Relaxed structures: KNbO3/BiAl0.25Y0.75O3 on NdScO3(001)

Each layer is strained to the substrate's lattice, and an alloy is one ordered cell. In a superlattice, the layers' middles were held while the interfaces relaxed.

Bulk BiAl0.25Y0.75O3, strained in its (001) plane, started from a⁻a⁻c⁺ tilts (BiAl0.25Y0.75O3), relaxed in r2SCAN:
{"group": "P-1", "cell": {"a": 5.683, "b": 5.683, "c": 8.497, "alpha": 90.03, "beta": 90.35, "gamma": 90.0}, "sites": [["Al", "1a", 0, 0, 0], ["Bi", "2i", 0.033, 0.4863, 0.7653], ["Bi", "2i", 0.4614, 0.9905, 0.2311], ["O", "2i", 0.0367, 0.1215, 0.2294], ["O", "2i", 0.1734, 0.67, 0.4229], ["O", "2i", 0.1775, 0.7151, 0.0537], ["O", "2i", 0.2864, 0.1629, 0.953], ["O", "2i", 0.3224, 0.1734, 0.5777], ["O", "2i", 0.4669, 0.6305, 0.7524], ["Y", "1b", 0, 0, 0.5], ["Y", "1e", 0.5, 0.5, 0], ["Y", "1h", 0.5, 0.5, 0.5]]}

Bulk BiAl0.25Y0.75O3, strained in its (001) plane, started from a⁻a⁻c⁻ tilts (BiAl0.25Y0.75O3), relaxed in r2SCAN:
{"group": "P-1", "cell": {"a": 5.683, "b": 5.683, "c": 8.801, "alpha": 90.08, "beta": 91.53, "gamma": 90.0}, "sites": [["Al", "1a", 0, 0, 0], ["Bi", "2i", 0.0044, 0.5757, 0.2206], ["Bi", "2i", 0.4741, 0.0558, 0.2355], ["O", "2i", 0.0975, 0.0463, 0.7727], ["O", "2i", 0.1784, 0.6797, 0.4239], ["O", "2i", 0.2139, 0.7563, 0.0455], ["O", "2i", 0.2392, 0.2199, 0.0567], ["O", "2i", 0.3219, 0.1717, 0.4412], ["O", "2i", 0.4112, 0.5664, 0.7517], ["Y", "1b", 0, 0, 0.5], ["Y", "1e", 0.5, 0.5, 0], ["Y", "1h", 0.5, 0.5, 0.5]]}

A superlattice of the two layers (3 Al, 11 Bi, 13 K, 13 Nb, 72 O and 8 Y atoms), relaxed in r2SCAN:
120
Lattice="5.683 0 0 0 5.683 0 -0.0128 -0.1444 49.2884" pbc="T T T"
O 4.246 4.137 0.246
O 4.271 1.283 0.268
Bi 2.938 0.381 1.808
Bi 5.602 3.278 1.844
O 0.246 5.444 1.889
O 2.534 2.61 1.981
O 3.706 0.839 3.752
O 4.848 3.683 3.791
Y 5.63 0.026 4.342
Y 2.872 2.845 4.276
O 1.141 1.684 5.021
O 1.759 4.566 4.963
O 3.59 2.609 6.393
Bi 2.694 0.171 6.465
Bi 0.068 3.057 6.53
O 5.002 5.433 6.552
O 1.614 4.625 8.041
O 0.921 1.578 8.097
Y 2.837 2.789 8.497
Al 5.678 5.63 8.497
O 4.752 4 8.897
O 4.059 0.953 8.954
O 0.685 0.144 10.446
Bi 5.623 2.558 10.461
Bi 2.914 5.431 10.491
O 2.094 2.964 10.601
O 3.801 0.911 12.091
O 4.691 3.776 12.086
Y 2.835 2.763 12.746
Y 5.676 5.604 12.746
O 0.978 1.749 13.406
O 1.868 4.614 13.401
O 3.575 2.561 14.89
Bi 2.756 0.095 15
Bi 0.046 2.968 15.031
O 4.984 5.382 15.045
O 1.576 4.58 16.502
O 0.91 1.556 16.637
Al 5.615 5.528 16.905
Y 2.868 2.823 16.976
O 4.741 3.919 17.265
O 4.175 1.01 17.37
Bi 5.617 2.224 18.749
O 0.468 0.068 18.823
Bi 2.754 -0.056 19.038
O 2.211 2.225 19.027
O 4.009 0.966 20.486
O 2.022 4.667 20.915
Y 2.767 2.672 21.204
Y 0.066 5.516 21.177
O 4.727 3.64 21.479
O 0.954 1.696 21.866
Bi 5.478 2.878 23.3
K 2.828 5.563 23.382
O 3.169 2.588 23.506
O -0.001 5.212 23.517
Nb 0.027 -0.069 25.435
O 1.463 1.18 25.372
Nb 2.863 2.763 25.45
O 1.474 4.003 25.42
O 4.319 1.165 25.465
O 4.29 4.023 25.544
O 2.873 2.583 27.426
K 5.674 2.672 27.431
O 0.098 5.464 27.423
K 2.834 5.511 27.423
O 1.465 1.24 29.417
O 4.314 1.222 29.389
Nb 2.713 2.653 29.392
O 1.473 4.063 29.399
O 4.308 4.082 29.379
Nb 5.558 5.498 29.384
O 2.874 2.672 31.372
K 5.651 2.676 31.379
O 0.021 5.508 31.369
K 2.812 5.516 31.38
O 1.408 1.276 33.337
O 4.249 1.276 33.337
Nb 2.829 2.697 33.337
O 1.408 4.118 33.337
O 4.249 4.118 33.337
Nb 5.67 5.539 33.337
O 2.829 2.697 35.331
K 5.67 2.697 35.331
K 2.829 5.539 35.331
O 5.67 5.539 35.331
O 1.408 1.276 37.325
O 4.249 1.276 37.325
Nb 2.829 2.697 37.325
O 1.408 4.118 37.325
O 4.249 4.118 37.325
Nb 5.67 5.539 37.325
O 2.829 2.697 39.319
K 5.67 2.697 39.319
K 2.829 5.539 39.319
O 5.67 5.539 39.319
O 1.457 1.285 41.32
O 4.283 1.277 41.336
Nb 2.706 2.695 41.261
O 1.457 4.105 41.318
O 4.283 4.112 41.334
Nb 5.541 5.536 41.374
K -0.003 2.694 43.321
O 2.807 2.696 43.331
O 0.008 5.531 43.315
K 2.811 5.534 43.321
Nb 2.947 2.691 45.224
O 4.206 1.276 45.299
O 4.204 4.105 45.314
O 1.367 1.269 45.369
O 1.368 4.114 45.379
Nb 0.101 5.535 45.45
K 2.885 -0.132 47.316
O 2.907 2.666 47.324
K 5.637 2.693 47.313
O 5.593 5.543 47.36
O 1.428 1.218 49.223
Nb 2.685 2.752 49.182
O 1.373 4.094 49.182
Al 0.057 -0.042 49.269
